Relaxed surfaces of B5SiGe (C2)

Miller indices refer to the conventional cell with roughly a = 9.6 Å, b = 6.5 Å, c = 5.3 Å, beta = 116.5°. A slab's termination, or an adsorbate's site, needn't be the most stable one. Unless it was free, the lattice is the bulk crystal's, which may come from another functional.

A (10-1) slab (40 B, 8 Ge and 8 Si atoms), relaxed in r2SCAN+rVV10:
56
Lattice="6.464 0 0 0 8.6213 0 0 0 23.4028" pbc="T T F"
B 6.402 1.53 7.03
B 1.32 0.531 7.073
B 5.008 0.6 7.139
Si 5.415 7.307 7.153
B 0.881 7.56 7.238
B 3.222 4.633 7.542
Ge 6.432 3.37 7.587
Ge 3.156 1.131 7.696
Si 2.073 6.248 7.959
B 4.214 5.958 8.103
B 6.451 0.269 8.234
B 1.727 4.225 8.238
B 3.243 3.158 8.329
B 4.698 4.242 8.269
B 3.264 6.39 9.628
B 4.703 5.33 9.73
B 1.76 5.348 9.782
B 0.018 0.592 9.906
B 4.187 3.63 9.86
Si 2.144 3.372 10.049
Ge 3.2 8.425 9.999
Si 5.367 2.239 10.638
Ge 6.447 5.882 10.658
B 0.932 2.008 10.828
B 3.266 5.051 10.808
B 4.99 0.302 10.917
B 1.441 0.342 10.968
B 0.018 7.892 11.084
B 0.018 2.512 12.318
B 1.441 1.442 12.435
B 4.99 1.482 12.486
B 3.266 5.353 12.595
B 0.932 8.396 12.575
Ge 6.447 4.523 12.745
Si 5.367 8.166 12.765
Ge 3.2 1.979 13.404
Si 2.144 7.033 13.354
B 0.018 1.191 13.497
B 4.187 6.775 13.543
B 1.76 5.057 13.62
B 4.703 5.074 13.673
B 3.264 4.014 13.775
B 4.698 6.163 15.133
B 3.243 7.247 15.074
B 6.451 1.514 15.169
B 1.727 6.179 15.165
B 4.214 4.446 15.3
Si 2.073 4.156 15.444
Ge 3.156 0.652 15.707
Ge 6.432 7.034 15.816
B 3.222 5.771 15.86
B 0.881 2.844 16.165
Si 5.415 3.097 16.25
B 5.008 1.183 16.264
B 1.32 1.252 16.33
B 6.402 0.253 16.372

A (201) slab (40 B, 8 Ge and 8 Si atoms), relaxed in r2SCAN+rVV10:
56
Lattice="6.464 0 0 -3.232 8.6033 0 0 0 23.1887" pbc="T T F"
Si 2.176 5.266 6.863
B 4.119 5.029 7.049
B 1.866 3.305 7.077
B 4.502 3.397 7.072
B -0.011 7.804 7.446
Ge -0.033 0.391 7.504
B 3.199 2.329 7.455
Ge -0.046 2.756 7.572
Si -1.105 6.183 7.932
B 3.258 0.777 8.126
B 3.193 3.933 8.078
B 0.974 6.465 8.051
B -1.488 8.224 8.121
B 1.443 8.197 8.162
B 4.176 0.268 9.717
B 0.036 6.044 9.745
B -1.46 7.139 9.709
B 1.451 7.16 9.655
B 0.001 2.959 9.821
Si 2.134 0.534 9.895
Ge 3.191 4.166 10.077
Ge 3.206 6.56 10.543
B 0.022 4.549 10.637
B 0.019 7.584 10.603
Si 5.352 1.491 10.727
B 1.421 3.444 10.812
B 4.997 3.48 10.754
B 0.921 1.748 10.875
B 0.921 4.211 12.313
B 1.421 2.514 12.377
B 4.997 2.479 12.435
Si -1.112 4.468 12.462
B 0.022 1.41 12.552
B 3.251 6.978 12.585
Ge -0.026 8.002 12.646
Ge 3.191 1.793 13.112
Si 2.134 5.425 13.294
B 0.001 3 13.368
B -3.196 8.518 13.444
B 4.176 5.691 13.472
B -1.781 7.402 13.534
B 1.772 7.423 13.48
B -1.79 6.365 15.027
B 3.193 2.026 15.111
B 3.258 5.182 15.063
B 1.744 6.338 15.068
B -2.258 8.097 15.138
Si 2.127 8.38 15.257
Ge -0.046 3.202 15.616
B 3.199 3.63 15.734
Ge -0.033 5.568 15.685
B 3.221 6.758 15.743
B 4.119 0.93 16.14
B 4.502 2.562 16.117
B 1.866 2.654 16.112
Si 2.176 0.693 16.326

A (001) slab (60 B, 12 Ge and 12 Si atoms), relaxed in r2SCAN+rVV10:
84
Lattice="6.464 0 0 0 9.4188 0 0 0 27.7195" pbc="T T F"
Ge 6.441 1.259 6.806
Ge 3.163 8.277 6.8
B 0.02 6.73 7.42
B 3.242 2.717 7.504
B 4.998 7.466 7.458
B 3.242 1.023 7.628
B 0.033 8.461 7.551
B 1.709 2.088 7.85
B 4.731 2.026 7.994
B 1.5 7.423 7.974
B 4.203 3.729 8.619
Si 2.053 4.036 8.574
Si 5.278 5.569 8.634
B 0.944 5.789 8.636
B 0.856 8.593 9.135
Si 5.142 8.67 9.088
Si 2.056 0.679 9.245
B 4.115 0.899 9.236
B 4.677 2.461 9.816
B 1.426 7.064 9.806
B 1.732 2.525 9.907
B 4.987 6.96 10.108
B 3.238 3.466 10.232
B 6.423 7.895 10.464
B 3.233 1.734 10.626
B 0.024 6.166 10.552
Ge 6.409 2.366 10.907
Ge 3.143 7.006 10.947
Ge 6.384 0.054 11.865
Ge 3.182 4.746 11.85
B 0.033 5.428 12.135
B 3.21 0.929 12.214
B 3.196 8.543 12.358
B 6.456 3.694 12.465
B 1.719 0.026 12.867
B 4.621 0.022 12.925
B 1.431 4.634 12.937
B 4.97 4.644 12.869
B 0.903 6.144 13.682
Si 5.331 6.443 13.662
B 4.127 1.441 13.824
Si 2.095 1.751 13.836
Si 2.095 7.707 13.844
B 4.127 8.017 13.855
Si 5.331 3.014 14.018
B 0.903 3.314 13.998
B 1.431 4.824 14.742
B 1.719 0.013 14.813
B 4.621 0.017 14.755
B 4.97 4.814 14.811
B 6.456 5.764 15.215
B 3.196 0.915 15.322
B 0.033 4.03 15.545
B 3.21 8.529 15.465
Ge 3.182 4.712 15.83
Ge 6.384 9.404 15.815
Ge 3.143 2.452 16.733
Ge 6.409 7.092 16.773
B 0.024 3.292 17.128
B 3.233 7.723 17.054
B 6.423 1.563 17.216
B 3.238 5.992 17.447
B 4.987 2.497 17.572
B 1.732 6.933 17.773
B 1.426 2.394 17.874
B 4.677 6.997 17.864
B 4.115 8.559 18.444
Si 2.056 8.779 18.435
B 0.856 0.865 18.545
Si 5.142 0.788 18.591
B 0.944 3.669 19.044
Si 5.278 3.889 19.045
Si 2.053 5.422 19.105
B 4.203 5.729 19.061
B 1.5 2.035 19.706
B 4.731 7.432 19.686
B 1.709 7.37 19.83
B 0.033 0.997 20.129
B 3.242 8.435 20.051
B 4.998 1.992 20.222
B 3.242 6.741 20.176
B 0.02 2.728 20.26
Ge 3.163 1.18 20.88
Ge 6.441 8.199 20.874
